Relaxed structures: I4/mmm Ba2ZrS4(001) on P-43m Cu3TaSe4(100)

5 cells of Ba2ZrS4(001) on 4 of Cu3TaSe4(100), with [120] along [001]; the film is strained by +1.4% and +1.4% in the plane and −0.5% along its normal. The learned potential PET-MAD placed the film on the substrate, for up to three pairs of terminations. DFT then relaxed up to 6 Å on each side of the interface, with the rest of the substrate held and the rest of the film rigid, and the same atoms of each slab alone.

The strained slab of I4/mmm Ba2ZrS4(001) alone (30 Ba, 60 S and 15 Zr atoms), relaxed in r2SCAN+rVV10:
105
Lattice="0 11.2388 0 -11.2388 0 0 0 0 34.56" pbc="T T F"
S -2.9 1.013 6.883
S -9.621 3.405 6.884
S -5.121 5.523 6.882
S -0.521 7.774 6.884
S -7.278 10.077 6.883
Ba -6.147 2.175 7.333
Ba -1.654 4.461 7.334
Ba -8.466 6.638 7.332
Ba -3.987 8.98 7.335
Ba -10.693 11.143 7.338
S -8.455 1.064 9.406
Zr -2.825 1.067 9.413
S -0.576 2.174 9.414
Zr -9.564 3.314 9.409
S -3.93 3.32 9.438
Zr -5.074 5.561 9.397
S -2.834 6.697 9.411
S -6.207 7.804 9.435
Zr -0.576 7.804 9.412
S -9.569 8.936 9.438
Zr -7.319 10.054 9.407
S -1.702 10.052 9.427
S -7.318 4.421 9.456
S -10.701 5.558 9.491
S -5.079 11.184 9.482
Ba -6.2 2.19 11.648
Ba -1.704 4.438 11.648
Ba -8.447 6.686 11.648
Ba -3.952 8.934 11.648
Ba -10.695 11.181 11.648
S -2.831 1.065 12.005
S -9.574 3.313 12.005
S -5.079 5.56 12.005
S -0.583 7.808 12.005
S -7.327 10.056 12.005
S -6.2 2.185 14.713
S -1.705 4.433 14.713
S -8.448 6.68 14.713
S -3.952 8.928 14.713
S -10.696 11.176 14.713
Ba -2.829 1.065 15.07
Ba -9.572 3.313 15.07
Ba -5.076 5.561 15.07
Ba -0.581 7.809 15.07
Ba -7.324 10.056 15.07
S -8.45 1.068 17.279
Zr -6.2 2.19 17.28
S -0.581 2.189 17.279
S -3.955 3.316 17.279
S -7.324 4.437 17.279
Zr -1.704 4.438 17.28
S -10.698 5.564 17.279
Zr -8.448 6.686 17.28
S -2.828 6.685 17.279
S -6.202 7.811 17.279
S -9.572 8.932 17.279
Zr -3.952 8.933 17.28
S -1.707 10.059 17.279
Zr -10.695 11.181 17.28
S -5.076 11.18 17.279
Ba -2.828 1.066 19.489
Ba -9.571 3.314 19.489
Ba -5.076 5.562 19.489
Ba -0.58 7.81 19.489
Ba -7.324 10.057 19.489
S -6.203 2.189 19.846
S -1.707 4.437 19.846
S -8.45 6.684 19.846
S -3.955 8.932 19.846
S -10.698 11.18 19.846
S -2.829 1.061 22.555
S -9.572 3.309 22.555
S -5.076 5.556 22.555
S -0.581 7.804 22.555
S -7.324 10.052 22.555
Ba -6.2 2.189 22.912
Ba -1.705 4.437 22.912
Ba -8.448 6.685 22.912
Ba -3.953 8.932 22.912
Ba -10.696 11.18 22.912
S -8.447 1.062 25.12
S -0.579 2.187 25.119
S -3.951 3.31 25.12
S -7.323 4.435 25.119
S -10.695 5.558 25.12
S -2.827 6.683 25.119
S -6.199 7.805 25.12
S -9.57 8.931 25.119
S -1.704 10.053 25.12
S -5.075 11.178 25.119
Zr -2.82 1.067 25.156
Zr -9.563 3.315 25.156
Zr -5.068 5.562 25.156
Zr -0.573 7.81 25.156
Zr -7.316 10.058 25.156
Ba -6.192 2.187 27.224
Ba -1.696 4.434 27.224
Ba -8.44 6.682 27.224
Ba -3.944 8.93 27.224
Ba -10.687 11.178 27.224
S -2.837 1.056 27.678
S -9.581 3.304 27.678
S -5.085 5.552 27.678
S -0.59 7.799 27.678
S -7.333 10.047 27.678
